Relaxed surfaces of GeHgGa6As8 (F-43m)

Miller indices refer to the conventional cell with roughly a = 11.4 Å. A slab's termination, or an adsorbate's site, needn't be the most stable one. Unless it was free, the lattice is the bulk crystal's, which may come from another functional.

A (110) slab (24 As, 18 Ga, 3 Ge and 3 Hg atoms), relaxed in r2SCAN:
48
Lattice="8.1127 0 0 0 11.4731 0 0 0 26.359" pbc="T T F"
As 4.056 10.341 6.803
As 0 10.265 7.084
Ga 2.13 9.144 7.568
Ga 5.983 9.144 7.568
As 2.019 1.457 8.989
As 6.093 1.457 8.989
As 2.058 7.153 8.965
As 6.055 7.153 8.965
Ga 4.056 11.47 9.094
Ge 0 0.038 9.218
Hg 0 5.716 9.424
Ga 4.056 6.03 9.573
As 4.056 9.885 11.005
Ga 1.996 2.616 11.135
Ga 6.117 2.616 11.135
Ga 2.063 8.513 11.1
Ga 6.049 8.513 11.1
As 0 4.019 11.239
As 4.056 4.148 11.163
As 0 9.932 11.185
As 2.016 1.329 13.18
As 6.097 1.329 13.18
Ga 0 5.494 13.18
Ge 4.056 5.611 13.18
As 2.004 7.05 13.18
As 6.109 7.05 13.18
Hg 4.056 11.238 13.18
Ga 0 11.445 13.18
As 0 4.019 15.12
Ga 1.996 2.616 15.224
Ga 6.117 2.616 15.224
As 4.056 4.148 15.196
As 0 9.932 15.174
Ga 2.063 8.513 15.259
Ga 6.049 8.513 15.259
As 4.056 9.885 15.354
Ga 4.056 6.03 16.786
Hg 0 5.716 16.935
Ge 0 0.038 17.141
Ga 4.056 11.47 17.265
As 2.019 1.457 17.37
As 6.093 1.457 17.37
As 2.058 7.153 17.394
As 6.055 7.153 17.394
Ga 2.13 9.144 18.791
Ga 5.983 9.144 18.791
As 0 10.265 19.275
As 4.056 10.341 19.556

A (110) slab (24 As, 18 Ga, 3 Ge and 3 Hg atoms), relaxed in r2SCAN with the first 16 atoms held:
48
Lattice="8.1127 0 0 0 11.4731 0 0 0 24.3444" pbc="T T F"
Ga 2.092 8.605 11.126
Ga 6.021 8.605 11.126
As 4.056 10.008 11.146
As 0 4.271 11.234
As 4.056 4.285 11.165
As 0 10.021 11.215
Ga 1.965 2.868 11.253
Ga 6.148 2.868 11.253
Hg 4.056 0 13.218
Ga 0 0.09 13.218
As 1.984 1.466 13.218
As 6.129 1.466 13.218
Ga 0 5.647 13.218
Ge 4.056 5.737 13.218
As 2.003 7.188 13.218
As 6.11 7.188 13.218
As 0 4.131 6.531
As 4.056 10.275 6.888
As 4.056 4.385 7.086
As 0 10.251 7.105
Ga 1.968 3.186 7.537
Ga 6.144 3.186 7.537
Ga 2.106 9.042 7.675
Ga 6.007 9.042 7.675
Hg 0 5.453 8.843
Ga 4.056 5.806 9.12
As 2.018 7.148 9.144
As 6.095 7.148 9.144
Ga 4.056 11.373 9.104
Ge 0 0.002 9.208
As 2.044 1.415 9.238
As 6.069 1.415 9.238
Ga 1.938 2.903 15.169
Ga 6.175 2.903 15.169
As 0 9.909 15.155
As 4.056 9.861 15.241
As 0 4.347 15.277
As 4.056 4.3 15.255
Ga 2.075 8.475 15.432
Ga 6.038 8.475 15.432
Ga 4.056 0.28 16.639
Ge 0 0.307 16.669
Ga 4.056 6.207 16.871
Hg 0 6.184 17.098
As 2.002 1.516 17.288
As 6.11 1.516 17.288
As 2.163 7.438 17.631
As 5.95 7.438 17.631

A (311) slab (24 As, 18 Ga, 3 Ge and 3 Hg atoms), relaxed in r2SCAN with the first 16 atoms held:
48
Lattice="8.1127 0 0 -4.0564 13.4534 0 0 0 23.3491" pbc="T T F"
Ga 0 3.707 10.529
Hg 4.056 3.669 10.611
Ga -1.965 10.453 10.638
Ga 1.965 10.453 10.638
As -2.053 7.957 11.027
As 2.053 7.957 11.027
As 0 1.238 11.07
As 4.056 1.17 11.052
Ga 2.092 0.554 12.313
Ga 6.021 0.554 12.313
Ge 0 7.338 12.34
Ga 4.056 7.3 12.421
As -1.984 11.632 12.744
As 1.984 11.632 12.744
As 0 4.862 12.778
As 4.056 4.919 12.82
As -0.001 6.966 7.168
As 2.038 0.478 7.428
As 6.089 0.484 7.411
As 4.055 7.087 7.455
Ga 1.233 2.745 7.632
Ga 6.882 2.752 7.632
Hg 0.039 9.381 7.649
Ga 4.006 9.297 7.982
Ge 0 0.138 8.819
Ga -1.868 6.749 8.779
Ga 1.868 6.735 8.774
Ga 4.073 0.198 8.853
As 2.009 4.347 9.234
As 6.106 4.355 9.234
As 0.008 11.205 9.331
As 4.055 11.136 9.455
Ga 2.007 4.395 14.119
Ga -0.042 11.302 14.077
Ga 6.115 4.26 14.156
As 2.136 1.952 14.348
As -0.012 8.703 14.408
Hg 4.021 11.313 14.366
As 6.1 1.733 14.505
As 4.044 8.479 14.63
Ga 0.195 0.868 15.339
Ga -1.946 7.411 15.286
Ga 1.922 7.425 15.295
Ge 3.973 1.392 16.026
As -0.576 12.358 16.246
As -1.265 5.355 16.314
As 1.255 5.367 16.321
As -3.074 12.38 16.547

A (331) slab (32 As, 24 Ga, 4 Ge and 4 Hg atoms), relaxed in r2SCAN with the first 32 atoms held:
64
Lattice="8.1127 0 0 4.0564 17.6812 0 0 0 23.7223" pbc="T T F"
As 2.073 8.871 9.715
As 6.04 8.871 9.715
As 4.056 17.658 9.702
As 8.113 17.661 9.773
Ga 4.056 7.532 10.031
Hg 8.113 7.445 10.051
Ga 6.148 16.3 10.113
Ga 10.077 16.3 10.113
As 2.053 3.274 11.034
As 6.06 3.274 11.034
As 4.056 12.057 11.002
As 8.113 12.086 11.067
Ga 6.021 10.687 11.306
Ga 10.204 10.687 11.306
Ga 4.056 1.774 11.388
Ge 8.113 1.861 11.367
As 4.056 6.491 12.334
As 6.129 15.385 12.347
As 10.097 15.385 12.347
As 8.113 6.494 12.405
Ga 1.965 5.133 12.745
Ga 6.148 5.133 12.745
Hg 4.056 13.959 12.683
Ga 8.113 14.046 12.663
As 4.056 0.89 13.635
As 8.113 0.919 13.699
As 6.11 9.788 13.666
As 10.116 9.788 13.666
Ga 6.148 17.201 13.938
Ga 10.077 17.201 13.938
Ga 8.113 8.288 14.02
Ge 4.056 8.375 14
As 1.899 2.786 6.885
As 6.214 2.786 6.885
As 4.056 11.485 6.897
As 8.113 11.483 7.079
Hg 4.056 1.583 7.736
Ga 8.113 1.671 7.863
Ga 6.013 10.473 7.874
Ga 10.213 10.473 7.874
As 8.113 5.655 8.044
As 6.101 14.593 8.329
As 10.125 14.593 8.329
As 4.056 5.732 8.409
Ga 2.004 4.412 8.743
Ga 6.109 4.412 8.743
Ga 4.056 13.204 8.747
Ge 8.113 13.235 8.819
Ga 8.113 3.059 14.853
Ga 6.062 11.891 14.885
Ga 10.163 11.891 14.885
As 8.113 13.19 15.002
Hg 4.056 2.911 15.065
As 1.967 4.35 15.173
As 6.146 4.35 15.173
As 4.056 12.946 15.605
Ga 1.929 6.544 16.148
Ga 6.183 6.544 16.148
Ga 4.056 15.386 16.081
As 6.155 16.536 16.305
As 10.071 16.536 16.305
As 4.056 7.773 16.393
As 8.113 7.936 16.515
Ge 8.113 14.993 16.873

A (210) slab (32 As, 24 Ga, 4 Ge and 4 Hg atoms), relaxed in r2SCAN with the first 28 atoms held:
64
Lattice="11.4731 0 0 -5.7366 12.8273 0 0 0 26.8066" pbc="T T F"
As 1.466 12.172 11.437
As -1.452 5.749 11.487
As 4.271 5.73 11.493
As -4.285 12.178 11.455
Ga 2.868 10.302 12.04
Ga 0.09 3.848 12.121
Ga 5.647 3.848 12.121
Ga -2.868 10.222 12.201
As 4.271 1.966 12.748
As 10.021 1.948 12.754
As 1.452 8.346 12.786
As 7.202 8.352 12.804
Ge 0 0 13.403
Hg 5.737 0 13.403
Ga 2.868 6.333 13.363
Ga -2.868 6.494 13.443
As 1.466 4.476 14.003
As 7.188 4.482 14.021
As -1.466 10.861 14.059
As 4.285 10.88 14.053
Ga 2.868 2.606 14.606
Ga -0.09 8.979 14.686
Ga 5.826 8.979 14.686
Ga 8.605 2.525 14.766
As -1.466 7.097 15.313
As 4.285 7.079 15.319
As 1.452 0.649 15.351
As 7.202 0.655 15.369
As 0.982 10.804 7.476
Ga 2.188 12.721 8.229
Ga 2.194 9.194 8.732
As 10.015 0.986 8.799
As 4.032 0.469 8.923
Ge 6.143 1.486 9.044
As 1.116 7.031 8.967
Ga -0.206 11.365 9.656
Ga 5.253 11.962 9.912
As 1.198 3.137 10.022
As 4.199 9.792 9.969
Ga 2.334 5.238 10.108
As 7.143 3.304 10.217
As -1.669 9.469 10.183
Ga 8.585 1.348 10.836
Ga 2.826 1.477 10.839
Ge -0.138 7.718 10.985
Hg 5.474 7.911 11.028
Hg -0.243 4.932 15.775
Ge 5.6 5.008 15.866
Ga 2.673 11.452 15.929
Ga -2.702 11.484 16.047
As 4.098 3.187 16.682
As 7.047 9.635 16.742
Ga -3.315 7.5 16.754
As 0.862 10.003 16.821
Ga 11.004 0.863 16.87
As 9.94 3.04 16.861
Ga 5.563 1.208 17.092
As -0.868 11.674 17.709
Hg 4.659 8.485 17.753
As 6.848 5.769 17.886
As 4.248 11.807 17.971
Ga 7.919 3.597 18.101
Ga 8.274 0.492 18.543
As 6.689 1.967 19.358
